Relaxed structures: ScPoBr

Sheets with different numbers of (001) layers were taken from layered ScPoBr, stacked as in the bulk. Indices refer to the conventional cell of the ordered crystal (Pmmn). Each sheet stands free in vacuum, and its atoms and in-plane lattice relaxed.

ScPoBr (Pmmn), relaxed in BEEF-vdW (VASP):
{"group": "Pmmn", "origin": 2, "cell": {"a": 4.053, "b": 6.094, "c": 8.38}, "sites": [["Br", "2b", 0.25, 0.75, 0.3509], ["Po", "2b", 0.25, 0.75, 0.8676], ["Sc", "2a", 0.25, 0.25, 0.864]]}

ScPoBr (Pmmn), relaxed in r2SCAN+D3(BJ)-ATM (our DFT code):
{"group": "Pmmn", "origin": 2, "cell": {"a": 3.998, "b": 5.978, "c": 8.016}, "sites": [["Br", "2b", 0.25, 0.75, 0.3605], ["Po", "2b", 0.25, 0.75, 0.8603], ["Sc", "2a", 0.25, 0.25, 0.8615]]}

A sheet of ScPoBr (Pmmn), 1 layer, relaxed in HSE06+D3 (VASP):
6
Lattice="5.9918 0 0 0 3.9951 0 0 0 18.8425" pbc="T T F"
Br 0 1.998 6.526
Sc 0 0 8.306
Po 2.996 0 8.311
Po 0 1.998 10.531
Sc 2.996 1.998 10.536
Br 2.996 0 12.316

A sheet of ScPoBr (Pmmn), 1 layer, relaxed in rVV10 (our DFT code):
6
Lattice="6.047 0 0 0 4.0343 0 0 0 18.8425" pbc="T T F"
Br 0 2.017 6.518
Sc 0 0 8.307
Po 3.023 0 8.268
Sc 3.023 2.017 10.536
Po 0 2.017 10.574
Br 3.023 0 12.325

A sheet of ScPoBr (Pmmn), 1 layer, relaxed in r2SCAN+D3(BJ) (our DFT code):
6
Lattice="5.9878 0 0 0 4 0 0 0 18.8425" pbc="T T F"
Br 0 2 6.546
Sc 0 0 8.323
Po 2.994 0 8.288
Sc 2.994 2 10.519
Po 0 2 10.554
Br 2.994 0 12.297

A sheet of ScPoBr (Pmmn), 1 layer, relaxed in BEEF-vdW (VASP):
6
Lattice="6.0921 0 0 0 4.0527 0 0 0 18.8425" pbc="T T F"
Br 0 2.026 6.492
Sc 0 0 8.29
Po 3.046 0 8.301
Po 0 2.026 10.541
Sc 3.046 2.026 10.553
Br 3.046 0 12.351

A sheet of ScPoBr (Pmmn), 1 layer, relaxed in r2SCAN+D3(BJ)-ATM (our DFT code):
6
Lattice="5.9899 0 0 0 4.003 0 0 0 18.8425" pbc="T T F"
Br 0 2.002 6.548
Sc 0 0 8.324
Po 2.995 0 8.289
Sc 2.995 2.002 10.518
Po 0 2.002 10.554
Br 2.995 0 12.294

A sheet of ScPoBr (Pmmn), 2 layers, relaxed in HSE06+D3 (VASP):
12
Lattice="5.9841 0 0 0 3.9916 0 0 0 26.7841" pbc="T T F"
Br 0 1.996 6.428
Sc 0 0 8.208
Po 2.992 0 8.216
Po 0 1.996 10.435
Sc 2.992 1.996 10.44
Br 2.992 0 12.217
Br 0 1.996 14.567
Sc 0 0 16.344
Po 2.992 0 16.349
Po 0 1.996 18.568
Sc 2.992 1.996 18.576
Br 2.992 0 20.356

A sheet of ScPoBr (Pmmn), 2 layers, relaxed in rVV10 (our DFT code):
12
Lattice="6.0415 0 0 0 4.0337 0 0 0 26.7841" pbc="T T F"
Br 0 2.017 6.5
Sc 0 0 8.29
Po 3.021 0 8.266
Sc 3.021 2.017 10.532
Po 0 2.017 10.559
Br 3.021 0 12.326
Br 0 2.017 14.458
Po 3.021 0 16.225
Sc 0 0 16.252
Po 0 2.017 18.518
Sc 3.021 2.017 18.494
Br 3.021 0 20.284

A sheet of ScPoBr (Pmmn), 2 layers, relaxed in r2SCAN+D3(BJ) (our DFT code):
12
Lattice="5.9787 0 0 0 3.996 0 0 0 26.7841" pbc="T T F"
Br 0 1.998 6.518
Sc 0 0 8.297
Po 2.989 0 8.275
Po 0 1.998 10.529
Sc 2.989 1.998 10.505
Br 2.989 0 12.284
Br 0 1.998 14.5
Sc 0 0 16.279
Po 2.989 0 16.255
Po 0 1.998 18.509
Sc 2.989 1.998 18.487
Br 2.989 0 20.266

A sheet of ScPoBr (Pmmn), 2 layers, relaxed in BEEF-vdW (VASP):
12
Lattice="6.0931 0 0 0 4.0529 0 0 0 26.7841" pbc="T T F"
Br 0 2.026 6.256
Sc 0 0 8.055
Po 3.047 0 8.072
Po 0 2.026 10.306
Sc 3.047 2.026 10.323
Br 3.047 0 12.125
Br 0 2.026 14.659
Sc 0 0 16.461
Po 3.047 0 16.478
Po 0 2.026 18.712
Sc 3.047 2.026 18.729
Br 3.047 0 20.528

A sheet of ScPoBr (Pmmn), 2 layers, relaxed in r2SCAN+D3(BJ)-ATM (our DFT code):
12
Lattice="5.984 0 0 0 4.0004 0 0 0 26.7841" pbc="T T F"
Br 0 2 6.501
Sc 0 0 8.278
Po 2.992 0 8.256
Po 0 2 10.508
Sc 2.992 2 10.486
Br 2.992 0 12.264
Br 0 2 14.52
Sc 0 0 16.298
Po 2.992 0 16.276
Po 0 2 18.528
Sc 2.992 2 18.506
Br 2.992 0 20.284
